Relaxed point defects in Hf7ZrO16 (P-1)

Each is one defect in a periodic cell, named by the atoms that it adds and removes. Nearby atoms may have rearranged, and its site needn't be the most stable one. Unless it was free, the lattice is the bulk crystal's, which may come from another functional.

Sc in place of one Hf atom (Hf55O128ScZr8, charge +1), loosely relaxed in r2SCAN:
192
Lattice="10.6818 -8.2092 -0.0072 11.4307 4.288 -7.9529 1.2089 12.1643 7.9469" pbc="T T T"
O 18.437 -0.019 -6.853
O 13.093 4.121 -6.855
Hf 19.574 -1.71 -6.238
Zr 14.231 2.396 -6.232
O 16.447 2.013 -6.074
O 11.113 6.118 -6.068
O 19.877 -3.793 -5.855
O 14.527 0.292 -5.855
Hf 16.74 -0.082 -5.703
Hf 11.402 4.026 -5.699
O 17.873 -1.783 -5.095
O 12.521 2.331 -5.082
O 11.846 -0.418 -4.866
O 20.36 -0.38 -4.894
O 17.185 -4.558 -4.785
O 15.008 3.712 -4.845
Hf 16.934 3.049 -4.251
Hf 13.785 -1.073 -4.25
Hf 8.466 3.044 -4.232
Hf 11.598 7.129 -4.241
O 14.724 -3.098 -4.078
O 9.379 0.986 -4.107
O 17.911 1.011 -4.118
O 12.542 5.102 -4.082
O 15.885 -0.814 -3.868
O 10.531 3.289 -3.868
O 19.025 3.313 -3.887
O 13.692 7.395 -3.865
Hf 19.993 1.292 -3.772
Hf 16.828 -2.846 -3.703
Hf 11.468 1.234 -3.714
Hf 14.636 5.368 -3.695
O 11.247 8.865 -3.191
O 13.409 0.586 -3.103
O 8.095 4.737 -3.124
O 16.58 4.711 -3.095
O 15.917 1.955 -2.893
O 19.049 6.08 -2.879
O 13.72 10.196 -2.895
O 12.73 -2.118 -2.84
O 10.556 6.085 -2.848
O 7.579 2.018 -2.68
Hf 8.516 0.172 -2.304
Hf 17.052 0.262 -2.279
Hf 11.681 4.371 -2.259
Hf 20.184 4.396 -2.27
Hf 14.846 8.487 -2.263
Hf 13.857 -3.831 -2.249
O 10.691 -0.091 -2.13
O 5.399 4.005 -2.08
O 13.901 4.012 -2.099
O 8.574 8.097 -2.14
O 17.054 8.099 -2.103
O 11.709 12.23 -2.124
O 14.152 -5.925 -1.88
O 8.812 -1.854 -1.861
O 17.333 -1.817 -1.877
O 11.979 2.301 -1.907
O 20.467 2.3 -1.927
O 15.137 6.405 -1.88
Hf 11.022 -2.176 -1.702
Zr 5.714 1.89 -1.705
Zr 14.218 1.903 -1.744
Hf 8.843 6 -1.722
Hf 17.346 6.014 -1.721
Zr 12.005 10.126 -1.739
O 9.924 4.204 -1.156
O 12.16 -3.887 -1.083
O 6.795 0.115 -1.15
O 15.357 0.164 -1.13
O 18.492 4.312 -1.122
O 13.127 8.388 -1.143
O 11.479 -6.655 -0.901
O 6.115 -2.575 -0.866
O 14.624 -2.54 -0.866
O 17.801 1.57 -0.906
O 12.427 5.646 -0.859
O 20.949 5.685 -0.896
O 15.6 9.778 -0.883
O 9.149 1.226 -0.459
Hf 8.057 -3.214 -0.252
Hf 2.733 0.894 -0.276
Sc 11.404 1.002 -0.334
Hf 5.891 5.021 -0.261
Hf 14.397 5.024 -0.27
Hf 9.05 9.124 -0.296
Hf 17.548 9.132 -0.277
Hf 12.209 13.24 -0.284
O 9.027 -5.237 -0.097
O 3.668 -1.136 -0.136
O 6.854 2.989 -0.072
O 15.361 2.998 -0.11
O 9.997 7.082 -0.136
O 18.503 7.099 -0.132
O 13.157 11.201 -0.114
O 12.118 -1.093 -0.026
O 10.154 -2.94 0.123
O 4.831 1.15 0.118
O 13.418 1.163 0.109
O 7.989 5.268 0.111
O 16.489 5.27 0.092
O 11.134 9.37 0.106
O 19.644 9.378 0.119
O 14.293 13.483 0.083
Hf 11.114 -5.022 0.242
Hf 17.443 3.231 0.249
Hf 5.745 -0.908 0.253
Hf 14.286 -0.864 0.264
Hf 12.088 7.336 0.262
Hf 20.593 7.345 0.258
Hf 15.245 11.446 0.256
Hf 8.932 3.279 0.358
O 9.648 0.198 0.506
O 7.643 -1.572 0.915
O 2.374 2.551 0.874
O 10.861 2.619 0.866
O 5.529 6.682 0.885
O 14.029 6.695 0.86
O 8.701 10.785 0.854
O 17.186 10.798 0.86
O 11.845 14.892 0.873
O 4.838 3.933 1.106
O 13.36 3.945 1.11
O 7.993 8.071 1.097
O 16.503 8.078 1.116
O 11.155 12.156 1.087
Zr 11.382 -2.006 1.721
Hf 14.49 2.247 1.713
Hf 5.962 2.257 1.734
Zr 17.634 6.347 1.718
Zr 9.131 6.372 1.733
Hf 12.287 10.453 1.707
O 8.131 1.879 1.928
O 2.877 5.92 1.89
O 11.351 5.958 1.878
O 6.003 10.061 1.873
O 14.496 10.063 1.871
O 9.176 14.176 1.882
O 11.632 -4.012 2.092
O 14.774 0.149 2.097
O 6.246 0.154 2.1
O 17.94 4.238 2.084
O 9.401 4.257 2.115
O 12.579 8.369 2.091
Hf 11.656 3.868 2.245
Hf 14.792 7.985 2.247
Hf 9.467 12.08 2.231
Hf 8.345 -0.191 2.254
Hf 3.156 3.83 2.263
Hf 6.297 7.984 2.258
O 9.601 -1.823 2.735
O 4.269 2.155 2.881
O 12.778 2.174 2.853
O 7.417 6.293 2.888
O 15.902 6.283 2.853
O 10.586 10.388 2.866
O 12.057 -0.544 3.012
O 15.25 3.542 3.099
O 6.725 3.553 3.107
O 9.917 7.665 3.108
Hf 8.668 2.884 3.729
Hf 3.346 6.993 3.696
Hf 11.854 7 3.707
Hf 6.491 11.091 3.698
O 9.61 0.833 3.816
O 4.282 4.935 3.865
O 12.796 4.956 3.855
O 7.445 9.065 3.86
O 10.769 3.128 4.075
O 5.415 7.241 4.087
O 13.926 7.26 4.091
O 8.599 11.358 4.1
Hf 11.706 1.097 4.213
Hf 14.875 5.209 4.241
Hf 9.541 9.302 4.249
Hf 6.355 5.201 4.254
O 2.954 8.643 4.831
O 6.169 12.793 4.81
O 8.296 4.535 4.858
O 11.485 8.666 4.868
O 10.796 5.908 5.065
O 5.44 10.023 5.078
Hf 11.919 4.202 5.674
Hf 6.566 8.316 5.689
O 3.45 12.03 5.843
O 8.782 7.943 5.851
O 12.209 2.122 6.049
O 6.847 6.233 6.076
Zr 9.08 5.845 6.224
Hf 3.728 9.938 6.215
O 10.229 4.124 6.84
O 4.858 8.238 6.826

One O vacancy (Hf28O63Zr4), relaxed in r2SCAN:
95
Lattice="5.1109 -3.9382 -7.9499 -6.3198 -8.2262 0.003 -18.2106 -12.1813 -7.9366" pbc="T T T"
O -17.063 -21.799 -14.978
O -13.898 -17.685 -14.997
O -19.742 -22.515 -14.016
O -16.57 -18.401 -14.019
Hf -16.286 -20.485 -13.629
Hf -13.122 -16.38 -13.635
O -12.011 -18.062 -13.009
O -8.817 -13.952 -13.004
Hf -19.241 -21.489 -12.186
Hf -16.073 -17.364 -12.187
O -15.133 -19.402 -12.039
O -11.979 -15.289 -12.035
O -14.001 -17.098 -11.781
O -10.831 -12.999 -11.793
Hf -9.888 -15.03 -11.639
Hf -6.733 -10.921 -11.65
O -19.611 -19.832 -11.028
O -16.459 -15.721 -11.012
O -7.952 -15.709 -11.015
O -4.8 -11.598 -11.033
O -17.143 -18.454 -10.831
O -13.984 -14.324 -10.801
Hf -12.844 -16.027 -10.193
Hf -9.681 -11.92 -10.198
O -7.476 -12.309 -10.051
O -22.26 -20.56 -10.002
O -19.132 -16.416 -10.042
O -10.64 -16.402 -10.043
O -9.39 -14.003 -9.807
O -6.24 -9.891 -9.814
Zr -18.839 -18.52 -9.665
Hf -15.688 -14.411 -9.662
Hf -7.18 -14.392 -9.658
Zr -4.025 -10.277 -9.67
O -14.53 -16.089 -9.022
O -11.36 -11.988 -9.028
O -2.874 -11.987 -9.042
O 0.289 -7.861 -9.032
O -12.084 -14.712 -8.826
O -8.909 -10.601 -8.842
Hf -21.796 -19.516 -8.188
Hf -18.635 -15.397 -8.206
Hf -10.142 -15.384 -8.205
Hf -6.978 -11.277 -8.215
O -6.032 -13.31 -8.073
O -2.874 -9.194 -8.055
O -17.693 -17.432 -8.043
O -16.537 -15.141 -7.831
O -13.403 -11.1 -7.827
O -4.889 -11.028 -7.817
O -1.732 -6.915 -7.835
Hf -12.443 -13.062 -7.657
Hf -9.279 -8.956 -7.671
Hf -0.784 -8.949 -7.679
Hf 2.376 -4.835 -7.68
O -7.34 -9.627 -7.053
O -10.513 -13.742 -7.03
O -19.712 -16.495 -6.856
O -16.542 -12.367 -6.858
O -8.054 -12.353 -6.854
O -4.887 -8.247 -6.85
Zr -15.376 -14.062 -6.22
Hf -12.237 -9.948 -6.216
Hf -3.739 -9.944 -6.228
Zr -0.578 -5.832 -6.223
O -13.191 -14.443 -6.096
O -10.029 -10.342 -6.074
O -11.944 -12.031 -5.825
O -8.777 -7.948 -5.836
O -0.287 -7.926 -5.839
O 2.876 -3.805 -5.844
Hf -9.737 -12.422 -5.68
Hf -6.576 -8.317 -5.687
O -5.431 -10.007 -5.061
O -2.279 -5.892 -5.054
O -11.469 -8.641 -4.866
O -2.971 -8.636 -4.859
O 0.199 -4.507 -4.867
O -14.621 -12.741 -4.847
Hf -12.689 -13.413 -4.235
Hf -9.53 -9.312 -4.242
O -8.588 -11.347 -4.089
O -5.423 -7.239 -4.085
O -7.443 -9.056 -3.847
O -4.286 -4.94 -3.845
Hf -3.338 -6.981 -3.694
Hf -0.183 -2.86 -3.701
O -10.602 -10.393 -2.878
O -7.435 -6.283 -2.886
Hf -3.136 -3.861 -2.251
Hf -6.293 -7.974 -2.245
O -2.843 -5.942 -1.868
O 0.319 -1.829 -1.87
O -5.532 -6.659 -0.897
O -2.363 -2.549 -0.891
